Relaxed structures: R-3c Ga2O3(01-12) on I-42d CuBS2(101)

2 cells of Ga2O3(01-12) on 2 of CuBS2(101), with [2-1-10] along [010]; the film is strained by −0.2% and −3.2% in the plane and +2.0% along its normal. The learned potential PET-MAD placed the film on the substrate, for up to three pairs of terminations. DFT then relaxed up to 6 Å on each side of the interface, with the rest of the substrate held and the rest of the film rigid, and the same atoms of each slab alone.

The strained slab of R-3c Ga2O3(01-12) alone (40 Ga and 60 O atoms), relaxed in r2SCAN+rVV10:
100
Lattice="4.9743 0 0 0 10.2938 0 0 0 30.24" pbc="T T F"
O 0.071 2.064 6.63
O 3.993 4.637 6.63
O 0.071 7.21 6.63
O 3.992 9.784 6.63
Ga 0.618 0.321 7.045
Ga 3.446 2.894 7.045
Ga 0.619 5.468 7.046
Ga 3.445 8.041 7.046
O 2.317 1.495 7.648
O 1.747 4.068 7.648
O 2.317 6.642 7.648
O 1.747 9.216 7.648
Ga 3.238 0.043 8.477
Ga 0.825 2.617 8.477
Ga 3.238 5.19 8.477
Ga 0.825 7.764 8.476
O 0.021 0.762 8.895
O 4.043 3.336 8.895
O 0.021 5.91 8.895
O 4.043 8.483 8.895
O 1.545 2.477 10.268
O 2.519 5.051 10.269
O 1.544 7.625 10.268
O 2.518 10.198 10.269
Ga 0.789 0.639 10.632
Ga 3.274 3.211 10.632
Ga 0.789 5.786 10.632
Ga 3.274 8.358 10.632
O 4.258 1.795 11.431
O 4.78 4.369 11.432
O 4.258 6.942 11.431
O 4.78 9.515 11.432
Ga 3.275 0.377 12.211
Ga 0.787 2.951 12.213
Ga 3.275 5.523 12.211
Ga 0.787 8.098 12.213
O 1.539 1.11 12.539
O 2.526 3.68 12.54
O 1.539 6.257 12.539
O 2.526 8.827 12.54
O 4.024 0.223 13.986
O 0.036 2.79 13.985
O 4.024 5.369 13.986
O 0.036 7.937 13.985
Ga 0.79 0.95 14.312
Ga 3.276 3.523 14.312
Ga 0.79 6.097 14.312
Ga 3.276 8.67 14.312
O 2.295 2.109 15.116
O 1.772 4.679 15.113
O 2.295 7.256 15.116
O 1.772 9.826 15.113
Ga 3.274 0.691 15.918
Ga 0.788 3.263 15.916
Ga 3.274 5.838 15.918
Ga 0.788 8.41 15.916
O 0.038 1.42 16.244
O 4.027 3.997 16.244
O 0.038 6.567 16.244
O 4.027 9.143 16.244
O 2.524 0.53 17.69
O 1.537 3.109 17.691
O 2.524 5.677 17.69
O 1.537 8.256 17.691
Ga 0.789 1.263 18.016
Ga 3.277 3.837 18.017
Ga 0.789 6.41 18.016
Ga 3.277 8.984 18.017
O 4.259 2.419 18.818
O 4.782 4.996 18.821
O 4.259 7.566 18.818
O 4.782 10.143 18.821
Ga 3.277 1.001 19.613
Ga 0.788 3.575 19.61
Ga 3.277 6.148 19.613
Ga 0.788 8.722 19.61
O 1.548 1.74 19.969
O 2.52 4.312 19.968
O 1.548 6.887 19.969
O 2.52 9.459 19.968
O 4.048 0.87 21.353
O 0.02 3.443 21.352
O 4.048 6.017 21.353
O 0.02 8.59 21.352
Ga 0.833 1.597 21.764
Ga 3.235 4.17 21.763
Ga 0.833 6.744 21.764
Ga 3.235 9.317 21.763
O 1.745 0.141 22.593
O 2.325 2.715 22.594
O 1.745 5.288 22.593
O 2.325 7.862 22.594
Ga 3.455 1.326 23.198
Ga 0.613 3.9 23.198
Ga 3.455 6.473 23.198
Ga 0.613 9.047 23.198
O 0.083 2.157 23.628
O 3.987 4.732 23.63
O 0.083 7.304 23.628
O 3.987 9.879 23.63

The interface (20 B, 20 Cu, 40 Ga, 60 O and 40 S atoms), relaxed in r2SCAN+rVV10:
180
Lattice="4.9743 0 0 0 10.2938 0 0 0 53.76" pbc="T T F"
S 1.211 3.147 7.112
S 3.699 8.294 7.112
S 3.466 1.064 7.741
S 0.979 6.211 7.741
B 0.268 4.503 7.929
B 2.755 9.65 7.929
B 2.464 2.561 8.417
B 4.951 7.708 8.417
S 3.653 4.152 8.759
S 1.166 9.299 8.759
Cu 4.912 0.728 9.487
Cu 2.424 5.875 9.487
S 1.515 2.241 10.075
S 4.003 7.388 10.075
Cu 0.007 3.855 10.569
Cu 2.494 9.002 10.569
S 3.728 0.425 11.382
S 1.241 5.572 11.382
B 2.484 1.873 11.701
B 4.971 7.02 11.701
S 3.468 3.468 12.236
S 0.981 8.615 12.236
B 2.487 5.055 12.781
B 0 10.202 12.781
S 1.244 1.368 13.095
S 3.731 6.515 13.095
Cu 0 3.083 13.869
Cu 2.487 8.229 13.869
S 1.507 4.67 14.414
S 3.994 9.817 14.414
Cu 2.487 1.11 14.958
Cu 0 6.257 14.958
S 3.731 2.824 15.733
S 1.244 7.971 15.733
B 2.487 4.284 16.047
B 0 9.431 16.047
S 0.981 0.725 16.591
S 3.468 5.872 16.591
B 0 2.312 17.136
B 2.487 7.459 17.136
S 1.244 3.772 17.45
S 3.731 8.919 17.45
Cu 2.487 0.339 18.224
Cu 0 5.486 18.224
S 3.994 1.927 18.769
S 1.507 7.073 18.769
Cu 2.487 3.514 19.313
Cu 0 8.661 19.313
S 1.244 0.081 20.088
S 3.731 5.228 20.088
B 0 1.541 20.402
B 2.487 6.688 20.402
S 0.981 3.128 20.946
S 3.468 8.275 20.946
B 0 4.716 21.491
B 2.487 9.863 21.491
S 3.731 1.029 21.805
S 1.244 6.176 21.805
Cu 2.487 2.743 22.579
Cu 0 7.89 22.579
S 3.998 4.318 23.126
S 1.506 9.493 23.136
Cu 4.909 0.738 23.698
Cu 2.496 5.893 23.655
S 1.208 2.438 24.429
S 3.717 7.645 24.393
B 0.008 3.915 24.761
B 2.492 9.109 24.77
S 1.004 5.505 25.267
S 3.469 0.363 25.401
B 4.971 7.133 25.758
B 2.4 1.944 25.86
S 3.65 3.442 26.147
S 1.22 8.604 26.151
Cu 2.705 5.435 26.693
Cu 4.846 10.244 27.164
S 1.498 1.535 27.537
S 4.363 6.729 27.45
Cu 2.53 7.947 27.753
Cu 4.582 2.502 27.894
O 4.178 10.278 29.269
Ga 2.563 0.916 29.642
O 3.413 2.65 29.572
O 3.112 7.856 29.713
O 4.236 5.283 29.804
Ga 4.831 8.639 29.95
Ga 0.001 3.573 30.084
Ga 2.591 6.071 30.113
O 1.054 2.075 30.648
O 1.47 9.845 30.565
O 1.576 4.61 30.683
O 0.929 7.243 30.701
Ga 0.066 0.687 31.487
Ga 2.556 3.14 31.472
Ga 2.425 8.452 31.489
Ga 4.96 5.828 31.55
O 3.292 1.345 31.836
O 4.219 9.142 31.819
O 4.262 3.911 31.93
O 3.231 6.557 31.93
O 0.789 0.515 33.259
O 1.782 3.076 33.269
O 0.77 5.659 33.292
O 1.734 8.26 33.27
Ga 2.529 1.246 33.599
Ga 0.002 8.985 33.601
Ga 0.049 3.802 33.651
Ga 2.497 6.399 33.652
O 4.024 2.395 34.435
O 3.491 4.982 34.44
O 4.016 7.56 34.422
O 3.497 10.121 34.411
Ga 0.025 0.987 35.212
Ga 2.514 3.559 35.211
Ga 0.025 6.134 35.212
Ga 2.514 8.706 35.211
O 1.764 1.716 35.539
O 0.778 4.292 35.538
O 1.764 6.863 35.539
O 0.778 9.439 35.538
O 4.249 0.825 36.985
O 3.263 3.405 36.985
O 4.249 5.972 36.985
O 3.263 8.552 36.985
Ga 2.515 1.558 37.311
Ga 0.028 4.132 37.312
Ga 2.515 6.705 37.311
Ga 0.028 9.279 37.312
O 1.534 0.144 38.115
O 1.01 2.714 38.112
O 1.534 5.291 38.115
O 1.01 7.861 38.112
Ga 0.027 1.298 38.915
Ga 2.512 3.873 38.917
Ga 0.027 6.445 38.915
Ga 2.512 9.02 38.917
O 3.265 2.032 39.243
O 4.251 4.603 39.244
O 3.265 7.179 39.243
O 4.251 9.749 39.244
O 0.776 1.145 40.69
O 1.762 3.712 40.69
O 0.776 6.291 40.69
O 1.762 8.859 40.69
Ga 2.515 1.872 41.017
Ga 0.028 4.445 41.016
Ga 2.515 7.019 41.017
Ga 0.028 9.592 41.016
O 3.497 0.454 41.817
O 4.021 3.031 41.82
O 3.497 5.601 41.817
O 4.021 8.178 41.82
Ga 0.027 1.61 42.609
Ga 2.515 4.184 42.612
Ga 0.027 6.757 42.609
Ga 2.515 9.331 42.612
O 1.758 2.347 42.967
O 0.786 4.922 42.969
O 1.758 7.494 42.967
O 0.786 10.069 42.969
O 4.233 1.478 44.352
O 3.287 4.052 44.352
O 4.233 6.625 44.352
O 3.287 9.199 44.352
Ga 2.473 2.206 44.762
Ga 0.071 4.779 44.763
Ga 2.473 7.353 44.762
Ga 0.071 9.926 44.763
O 1.563 0.751 45.593
O 0.984 3.323 45.592
O 1.563 5.898 45.593
O 0.984 8.47 45.592
Ga 4.825 1.935 46.198
Ga 2.694 4.508 46.198
Ga 4.825 7.082 46.198
Ga 2.694 9.655 46.198
O 4.295 0.192 46.627
O 3.226 2.767 46.629
O 4.295 5.339 46.627
O 3.226 7.914 46.629
